Relaxed structures: amorphous Ge34Sb19Te47

A learned potential made each cell by melting and quenching, and DFT then relaxed it at 0 K.

A cell of the glass, with its volume free (Ge33Sb18Te46), relaxed in r2SCAN+rVV10:
97
Lattice="14.4329 0 0 0 14.4329 0 0 0 14.4329" pbc="T T T"
Te 3.26 3.121 0.133
Te 9.626 2.463 0.205
Ge 6.213 7.111 0.332
Te 0.892 9.907 0.437
Te 11.412 12.483 0.505
Te 0.175 5.903 0.649
Ge 11.291 8.447 0.758
Ge 5.514 2.044 0.905
Sb 7.309 4.074 0.968
Sb 9.975 6.13 1.024
Ge 2.315 7.691 1.077
Te 5.601 9.667 1.243
Te 7.533 13.183 1.189
Te 1.218 14.095 1.81
Sb 3.319 12.176 1.923
Ge 8.068 10.574 2.144
Ge 9.9 13.675 2.322
Te 4.657 5.457 2.512
Sb 10.977 1.715 2.557
Te 8.146 7.454 2.845
Ge 5.56 13.364 3.022
Te 1.045 3.224 3.23
Te 11.451 4.961 3.245
Te 12.219 8.818 3.175
Te 5.155 1.489 3.542
Sb 12.804 11.886 3.539
Ge 1.419 7.593 3.696
Ge 2.473 5.297 3.982
Ge 0.516 10.253 4.292
Ge 1.482 14.329 4.46
Te 10.135 12.234 4.554
Te 3.865 8.564 4.747
Sb 7.738 4.022 4.761
Ge 5.708 6.466 4.842
Te 9.399 1.747 4.905
Sb 9.82 8.482 4.912
Te 2.593 11.936 4.865
Te 6.476 12.092 5.087
Te 13.399 14.3 5.199
Ge 9.852 5.722 5.278
Sb 13.715 3.707 5.385
Ge 2.924 1.742 5.496
Te 14.269 6.458 5.907
Ge 6.804 0.183 6.21
Te 3.933 4.704 6.182
Te 0.235 9.62 6.851
Ge 2.652 8.566 7.134
Te 7.407 9.001 7.139
Te 11.323 10.675 7.331
Te 4.097 14.386 7.317
Ge 11.455 0.465 7.471
Te 0.911 2.589 7.546
Te 7.184 3.247 7.47
Te 10.907 4.873 7.668
Ge 6.967 6.113 7.653
Ge 12.025 7.454 7.95
Te 8.796 13.589 7.927
Ge 2.929 6.265 8.075
Te 3.747 10.293 8.701
Ge 12.021 12.835 8.761
Ge 1.079 4.86 9.013
Ge 9.182 10.418 9.07
Sb 4.326 2.056 9.187
Te 0.222 12.355 9.239
Ge 8.936 5.839 9.324
Ge 5.889 8.958 9.349
Ge 13.71 6.488 9.642
Te 12.35 1.896 9.7
Te 5.104 6.353 9.7
Ge 13.513 9.857 9.68
Sb 8.948 1.337 9.91
Te 10.304 8.026 10.14
Te 5.782 12.684 10.078
Ge 6.288 0.782 10.5
Te 1.048 8.197 10.633
Ge 10.546 12.124 10.649
Te 2.308 0.692 10.755
Te 2.171 4.314 11.32
Ge 3.304 12.588 11.288
Te 9.097 4.167 11.483
Sb 7.143 10.062 11.588
Te 12.403 5.443 11.726
Ge 12.526 0.509 11.89
Sb 0 12.95 12.035
Te 12.473 10.862 12.103
Sb 9.956 14.153 12.34
Sb 6.465 3.958 12.593
Ge 0.019 4.334 12.847
Te 8.1 7.599 12.872
Sb 4.538 10.022 12.994
Sb 6.732 1.01 13.06
Te 3.978 7.245 13.164
Sb 13.481 8.099 13.547
Ge 2.12 0.8 13.663
Te 4.313 13.457 13.698
Te 13.571 2.079 13.89
Sb 9.543 10.246 14.22

A cell of the glass, with its volume free (Ge35Sb20Te48), relaxed in r2SCAN+rVV10:
103
Lattice="14.8415 0 0 0 14.8415 0 0 0 14.8415" pbc="T T T"
Ge 8.381 1.628 0.059
Te 13.541 5.275 0.063
Te 12.364 8.869 0.06
Te 14.144 12.204 0.157
Te 9.618 4.163 0.347
Ge 0.21 2.925 0.416
Te 4.737 3.262 0.777
Ge 3 5.752 1.089
Ge 10.617 7.11 1.123
Ge 11.854 11.246 1.343
Te 12.783 1.539 1.415
Ge 11.91 3.934 1.649
Sb 1.636 8.448 1.58
Te 1.391 0.106 1.728
Ge 6.942 7.494 1.695
Te 7.779 11.147 1.827
Te 9.675 0.15 1.945
Ge 7.836 5.067 2.174
Ge 0.744 11.034 2.22
Ge 6.926 2.693 2.331
Sb 13.835 7.59 2.277
Te 5.283 14.551 2.575
Ge 2.846 12.645 2.663
Te 1.081 3.953 2.777
Ge 7.68 13.52 2.873
Ge 2.996 2.013 2.955
Te 4.548 6.255 3.462
Te 10.115 8.267 3.608
Te 13.485 10.096 3.691
Ge 7.395 9.301 3.785
Te 4.465 10.298 3.798
Ge 11.763 4.547 4.048
Te 12.977 13.487 3.986
Ge 2.806 8.234 4.078
Sb 9.344 5.632 4.388
Sb 10.557 11.964 4.625
Ge 3.773 4.027 4.779
Sb 11.408 2.044 4.923
Te 6.348 2.974 5.041
Sb 13.971 5.874 5.012
Te 2.03 13.054 5.227
Ge 5.508 0.302 5.27
Sb 14.222 1.42 5.295
Te 8.301 13.594 5.429
Te 2.824 0.83 5.644
Sb 7.849 10.222 6.433
Sb 5.163 11.326 6.415
Ge 13.678 12.645 6.436
Ge 2.01 7.802 6.471
Ge 14.518 3.74 6.643
Te 7.093 7.476 6.614
Sb 12.597 7.953 6.568
Sb 14.837 9.96 6.689
Te 3.726 5.465 7.117
Te 11.287 11.889 7.314
Te 10.613 2.934 7.478
Sb 9.648 6.612 7.464
Te 14.084 0.09 7.77
Te 3.956 9.189 7.88
Ge 1.624 4.232 8.093
Ge 12.796 3.992 8.386
Te 5.735 0.008 8.721
Ge 12.982 6.435 8.77
Sb 5.123 2.773 8.925
Te 0.793 6.453 9.315
Te 9.973 8.887 9.277
Te 8.368 4.991 9.445
Te 14.619 9.764 9.528
Te 2.184 12.726 9.581
Te 2.442 2.373 9.705
Ge 2.412 10.104 9.942
Te 8.541 12.794 9.876
Ge 6.076 11.624 10.027
Sb 7.234 7.945 10.496
Te 13.469 2.927 10.674
Te 4.341 6.82 10.817
Ge 7.709 0.472 10.975
Sb 11.749 7.422 10.953
Te 12.324 12.896 10.976
Sb 4.537 13.642 11.241
Te 6.402 3.128 11.436
Ge 10.073 5.35 11.47
Sb 9.895 11.136 11.758
Ge 1.021 12.573 12.003
Sb 0.13 5.754 12.103
Ge 3.519 9.089 12.153
Te 6.858 10.27 12.23
Ge 13.939 10.909 12.355
Te 0.622 0.286 12.511
Te 10.042 1.359 12.536
Ge 11.616 3.62 12.613
Ge 8.111 6.475 12.626
Te 1.023 8.41 13.016
Sb 5.497 5.525 13.135
Ge 4.611 1.549 13.206
Te 2.223 4.327 13.227
Sb 12.14 14.346 13.42
Te 6.546 14.44 13.397
Te 3.108 12.133 13.631
Ge 2.694 14.792 14.217
Te 10.021 12.547 14.287
Te 8.685 8.292 14.497
Te 4.829 7.781 14.836

A cell of the glass, with its volume free (Ge33Sb18Te46), relaxed in r2SCAN+rVV10:
97
Lattice="14.6936 0 0 0 14.6936 0 0 0 14.6936" pbc="T T T"
Te 3.487 4.353 0.013
Sb 13.124 13.288 0.319
Ge 10.021 1.934 0.445
Te 2.432 13.276 0.411
Te 14.284 1.259 0.729
Sb 7.403 6.499 1.012
Te 0.074 8.087 0.965
Te 4.402 10.008 0.981
Te 6.343 13.829 1.243
Sb 12.535 6.216 1.341
Ge 10.941 14.501 1.375
Ge 5.278 5.078 1.782
Sb 3.916 0.449 2.029
Sb 11.434 10.548 2.149
Te 14.584 4.234 2.184
Te 9.492 12.547 2.341
Te 10.242 3.729 2.417
Te 5.984 2.916 3.092
Ge 12.248 0.475 3.349
Ge 12.577 2.959 3.345
Te 14.236 13.414 3.33
Te 4 6.742 3.415
Ge 6.519 7.922 3.404
Te 9.614 9.158 3.764
Ge 0.011 7.281 4.283
Ge 12.894 11.301 4.281
Te 1.169 2.085 4.521
Te 4.238 13.918 4.551
Te 1.901 11.081 4.724
Te 8.464 0.305 4.811
Ge 3.112 4.527 4.924
Te 8.13 6.303 4.897
Te 5.772 10.078 4.979
Te 12.187 6.68 5.064
Ge 6.85 4.118 5.272
Ge 3.301 8.915 5.251
Ge 14.485 9.636 5.349
Ge 12.543 4.158 5.448
Ge 10.998 14.633 5.413
Ge 8.795 11.105 5.53
Ge 8.479 2.492 6.176
Te 11.356 12.167 6.257
Ge 0.068 3.625 6.391
Te 1.271 5.988 6.423
Sb 2.589 0.576 6.478
Ge 10.708 3.348 6.808
Te 4.972 4.543 7.07
Te 0.427 13.712 7.199
Sb 5.897 8.326 7.319
Te 9.125 9.077 7.317
Te 11.721 1.084 7.677
Ge 2.224 11.601 7.791
Te 3.068 8.62 7.931
Te 14.199 10.185 7.963
Te 4.932 12.738 8.02
Ge 5.143 2.044 8.318
Te 10.053 5.329 8.312
Te 7.834 1.772 8.634
Sb 0.599 2.443 8.79
Ge 5.773 10.476 8.977
Sb 13.414 7.706 9.089
Ge 8.199 10.284 9.398
Te 9.304 12.611 9.641
Te 6.747 6.448 9.707
Sb 13.26 4.32 9.812
Te 2.461 4.402 9.869
Ge 2.607 0.096 10.114
Ge 8.887 3.845 10.222
Te 11.519 9.29 10.543
Ge 4.727 3.091 10.596
Te 2.05 12.172 10.627
Te 11.314 2.539 10.848
Ge 8.186 8.294 10.971
Sb 0.735 7.556 11.176
Te 4.617 9.947 11.308
Sb 7.125 13.073 11.405
Ge 5.689 5.165 11.797
Te 0.58 0.888 11.876
Sb 10.291 6.916 11.867
Te 4.515 0.885 12.014
Te 12.357 13.06 12.014
Sb 0.258 4.829 12.147
Te 8.759 0.435 12.425
Ge 6.726 9.228 12.624
Ge 0.345 12.95 12.557
Sb 3.819 6.624 13.054
Sb 12.077 10.361 13.139
Sb 0.182 9.541 13.228
Te 7.88 4.792 13.268
Te 7.978 11.345 13.541
Ge 12.162 2.075 13.596
Te 12.341 4.818 13.568
Ge 2.179 1.191 14.053
Ge 4.934 12.176 14.066
Ge 5.632 8.05 14.441
Te 10.339 8.019 14.436
Sb 7.348 1.636 14.548

A cell of the glass, with its volume free (Ge35Sb20Te48), relaxed in r2SCAN+rVV10:
103
Lattice="14.8428 0 0 0 14.8428 0 0 0 14.8428" pbc="T T T"
Te 6.905 1.168 0.358
Ge 3.22 9.625 0.36
Te 12.134 10.936 0.442
Ge 9.3 9.859 0.787
Te 0.7 8.746 1.023
Ge 3.21 12.224 1.007
Ge 6.843 13.491 1.011
Te 6.246 5.353 1.101
Te 12.303 6.614 1.1
Sb 9.32 5.967 1.153
Ge 10.121 0.358 1.377
Ge 12.531 3.739 1.529
Te 6.38 9.276 1.587
Te 9.134 12.545 1.903
Te 12.666 0.735 2.158
Te 0.875 12.821 2.226
Sb 3.949 3.002 2.253
Ge 2.379 5.187 2.544
Sb 13.724 10.456 3.009
Te 5.09 13.142 2.962
Te 1.94 1.172 3.234
Te 9.695 8.501 3.322
Te 14.772 4.775 3.423
Sb 6.227 7.007 3.398
Sb 3.065 9.388 3.47
Ge 8.635 4.424 3.681
Ge 6.528 10.923 3.682
Ge 9.349 0.267 3.914
Te 7.407 2.017 4.029
Te 11.249 4.092 4.379
Sb 3.506 6.735 4.386
Sb 12.352 8.177 4.387
Ge 11.537 1.488 4.472
Te 12.301 12.62 4.711
Ge 0.569 2.661 4.86
Sb 1.78 12.791 4.922
Sb 8.95 10.843 5.002
Te 0.875 10.029 5.434
Te 4.93 9.975 5.516
Ge 13.54 1.366 5.951
Ge 14.305 13.759 5.991
Te 7.6 5.122 6.116
Te 8.354 13.739 6.073
Te 4.686 1.099 6.446
Sb 11.622 10.173 6.475
Ge 5.678 13.386 6.638
Te 14.312 6.779 6.817
Sb 7.947 8.679 6.809
Sb 8.749 2.627 6.918
Te 2.019 3.68 6.873
Ge 14.035 10.357 7.62
Te 10.48 7.599 7.703
Ge 13.222 2.834 8.042
Sb 2.329 0.724 8.083
Ge 2.579 8.024 8.097
Te 10.897 0.016 8.215
Ge 14.402 12.721 8.257
Ge 0.051 4.683 8.372
Te 4.227 5.779 8.549
Te 10.852 3.923 8.715
Te 2.155 12.667 8.732
Sb 6.516 2.177 8.796
Ge 10.326 11.403 9.031
Sb 13.563 8.183 9.149
Te 4.463 9.738 9.145
Te 7.927 10.163 9.243
Sb 6.577 14.155 9.177
Ge 9.133 13.511 9.65
Ge 12.931 14.127 9.705
Ge 5.575 7.539 10.008
Te 7.832 6.05 10.134
Te 14.036 1.603 10.234
Ge 9.633 8.114 10.328
Te 1.268 7.719 10.526
Te 3.203 1.591 10.665
Ge 10.841 2.001 10.824
Ge 1.152 5.027 10.908
Sb 3.94 4.583 11.215
Te 7.978 2.603 11.44
Te 11.877 6.06 11.529
Te 11.266 10.723 11.594
Sb 0.281 10.941 11.916
Ge 12.422 13.148 11.911
Sb 4.656 14.058 11.899
Ge 8.839 13.852 12.095
Te 4.815 7.253 12.498
Ge 6.936 0.496 12.662
Ge 11.666 3.677 12.674
Te 2.883 10.466 12.664
Te 8.528 11.329 12.834
Ge 7.09 5.73 12.93
Te 14.729 13.443 13.128
Ge 0.33 5.481 13.308
Te 10.94 14.82 13.344
Ge 13.261 7.073 13.534
Te 8.891 7.656 13.667
Te 14.01 3.191 13.935
Ge 13.881 9.496 13.911
Te 5.918 11.997 13.897
Te 3.236 3.168 14.306
Te 2.991 14.41 14.341
Te 10.021 3.414 14.832
Sb 2.529 5.946 14.831

A cell of the glass, with its volume free (Ge33Sb18Te46), relaxed in r2SCAN+rVV10:
97
Lattice="14.4883 0 0 0 14.4883 0 0 0 14.4883" pbc="T T T"
Ge 2.515 8.297 0.057
Ge 9.393 2.558 0.357
Te 9.655 10.228 0.443
Ge 11.673 6.879 0.67
Ge 12.756 4.67 0.898
Te 7.308 6.275 0.9
Te 13.593 8.722 0.939
Te 1.516 2.515 0.968
Ge 0.642 4.987 1.109
Ge 12.509 11.359 1.197
Te 0.515 12.613 1.163
Te 6.095 11.798 1.436
Ge 8.544 13.011 1.352
Te 7.148 1.168 1.522
Te 11.216 1.112 1.785
Ge 4.26 2.21 1.766
Ge 8.466 8.476 2.001
Ge 9.193 4.568 2.109
Te 2.745 10.162 2.092
Sb 3.821 6.586 2.19
Ge 10.218 6.834 2.656
Ge 6.704 9.832 3.044
Ge 1.372 6.245 3.135
Sb 11.931 3.446 3.184
Ge 14.175 8.057 3.433
Te 3.049 0.211 3.521
Te 4.902 4.29 3.511
Te 11.954 11.29 3.94
Ge 5.819 13.627 3.935
Sb 4.434 8.737 3.982
Te 14.477 2.515 4.131
Te 8.761 13.284 4.215
Ge 13.686 13.555 4.241
Te 8.378 3.362 4.293
Te 11.981 6.933 4.565
Ge 14.089 10.088 4.938
Ge 0.994 4.76 5.073
Te 1.321 12.016 5.052
Te 7.267 7.228 5.287
Sb 7.881 10.725 5.276
Ge 3.558 1.475 5.744
Te 5.239 11.6 5.826
Ge 11.021 1.418 5.905
Te 6.14 1.082 5.986
Sb 3.42 4.17 6.03
Sb 9.447 5.111 6.247
Te 2.048 8.05 6.419
Te 12.824 14.102 6.88
Sb 14.475 6.217 7.177
Te 11.987 3.681 7.316
Te 13.057 9.616 7.32
Sb 5.907 6.236 7.479
Ge 0.064 1.658 7.559
Te 2.406 0.064 7.672
Ge 9.515 1.157 7.914
Te 8.379 13.181 7.938
Ge 5.649 13.7 8.009
Sb 7.761 3.239 8.261
Sb 4.474 8.611 8.317
Sb 1.065 10.399 8.404
Te 10.333 7.151 8.762
Te 1.833 4.856 8.872
Ge 7.756 7.209 9.19
Te 6.939 9.645 9.609
Ge 3.266 1.794 9.746
Ge 11.174 4.781 9.707
Te 5.974 1.348 9.986
Te 13.662 12.062 10.127
Te 10.777 0.636 10.235
Te 4.14 11.882 10.236
Te 14.4 1.633 10.302
Sb 3.38 6.911 10.482
Ge 1.359 8.696 10.525
Ge 9.072 13.145 10.53
Te 13.444 7.739 10.707
Te 10.136 10.685 10.791
Sb 9.055 3.468 10.852
Sb 13.633 4.847 11.111
Ge 3.025 14.136 11.1
Te 7.148 5.67 11.264
Ge 0.559 13.824 11.523
Ge 12.351 11.02 12.386
Ge 7.993 10.201 12.611
Sb 2.574 3.097 12.828
Te 10.695 6.881 12.766
Te 1.354 10.208 12.772
Te 7.713 13.101 12.757
Te 4.784 8.356 12.95
Sb 4.093 11.107 12.999
Ge 8.146 7.454 13.055
Sb 6.41 1.415 13.154
Te 12.262 3.324 13.239
Te 1.427 5.755 13.205
Te 11.488 13.45 13.248
Te 3.871 0.03 13.624
Sb 13.972 0.073 13.888
Te 5.025 3.991 13.861

A cell of the glass, with its volume free (Ge35Sb20Te48), relaxed in r2SCAN+rVV10:
103
Lattice="14.8247 0 0 0 14.8247 0 0 0 14.8247" pbc="T T T"
Ge 11.652 9.672 0.284
Ge 1.551 9.993 0.337
Te 13.231 1.023 0.518
Te 9.202 2.353 0.639
Sb 1.154 2.182 1.04
Te 3.902 11.279 1.04
Ge 12.038 3.461 1.375
Ge 8.15 4.634 1.385
Te 0.025 12.137 1.432
Te 10.503 13.409 1.467
Sb 7.776 9.628 1.568
Te 6.387 14.372 1.62
Te 3.964 3.815 1.696
Te 14.374 4.842 2.109
Ge 2.389 13.441 2.192
Ge 9.957 5.902 2.554
Te 4.583 7.842 2.613
Ge 12.396 6.889 2.763
Ge 6.273 4.26 2.949
Te 11.823 9.818 2.925
Ge 13.383 14.539 2.972
Sb 8.859 0.425 3.062
Sb 9.481 11.384 3.175
Te 0.738 8.486 3.303
Ge 4.73 0.907 3.437
Ge 8.446 7.717 3.36
Ge 4.734 10.413 3.51
Te 1.013 1.019 3.56
Ge 6.388 6.491 4.015
Sb 2.494 6.505 4.257
Te 11.752 1.458 4.402
Te 2.038 10.711 4.419
Te 6.746 2.364 4.629
Sb 13.841 3.796 4.799
Te 9.643 4.56 4.816
Te 4.918 13.565 5.126
Sb 12.011 5.97 5.392
Ge 9.193 13.634 5.492
Te 9.454 8.692 5.58
Te 11.676 12.534 5.765
Te 0.728 5.475 6.503
Te 6.212 5.894 6.571
Te 3.639 2.756 6.677
Te 5.283 9.871 6.747
Sb 3.431 7.629 6.82
Te 0.399 14.637 6.824
Ge 12.303 0.281 6.859
Te 9.326 1.074 6.945
Ge 1.509 9.542 6.873
Ge 7.325 8.245 7.035
Te 13.705 9.194 7.053
Te 8.041 12.052 7.329
Sb 4.139 0.097 7.411
Ge 14.493 12.206 7.803
Ge 13.504 6.629 7.92
Ge 10.599 11.111 7.892
Te 13.216 2.901 8.121
Sb 6.94 0.697 8.394
Te 9.24 5.04 8.511
Te 2.126 11.451 8.502
Ge 0.456 1.434 8.92
Ge 2.928 5.606 8.908
Ge 2.432 3.044 9.051
Sb 6.523 3.435 9.328
Te 8.168 8.913 9.475
Sb 10.912 13.079 9.826
Ge 7.817 13.457 9.929
Te 0.869 6.98 10.02
Ge 5.465 9.446 10.039
Ge 13.55 12.726 10.093
Te 5.314 12.29 10.167
Sb 10.114 1.936 10.376
Sb 12.26 3.783 10.637
Te 4.97 6.197 10.738
Te 4.277 1.993 10.761
Sb 8.996 6.402 10.898
Te 11.644 7.777 10.993
Sb 0.019 14.803 11.131
Sb 13.945 10.496 11.626
Te 8.017 3.316 11.741
Ge 3.28 8.274 11.697
Sb 10.027 11.091 11.782
Ge 13.338 1.923 12.318
Ge 3.667 4.212 12.317
Ge 0.413 5.822 12.326
Ge 7.865 14.816 12.385
Te 0.863 3.267 12.641
Te 1.666 11.283 12.662
Te 10.491 0.462 12.807
Ge 12.907 6.528 12.938
Te 5.717 9.155 12.853
Sb 5.367 11.966 13.015
Sb 12.194 11.844 13.558
Te 8.145 12.385 13.656
Te 11.285 4.693 13.815
Ge 0.431 13.497 13.848
Te 2.266 6.929 13.859
Ge 5.251 3.421 14.216
Te 6.775 5.627 14.262
Ge 6.888 1.354 14.427
Te 9.462 8.363 14.503
Te 2.708 14.789 14.584
Te 13.755 8.161 14.776
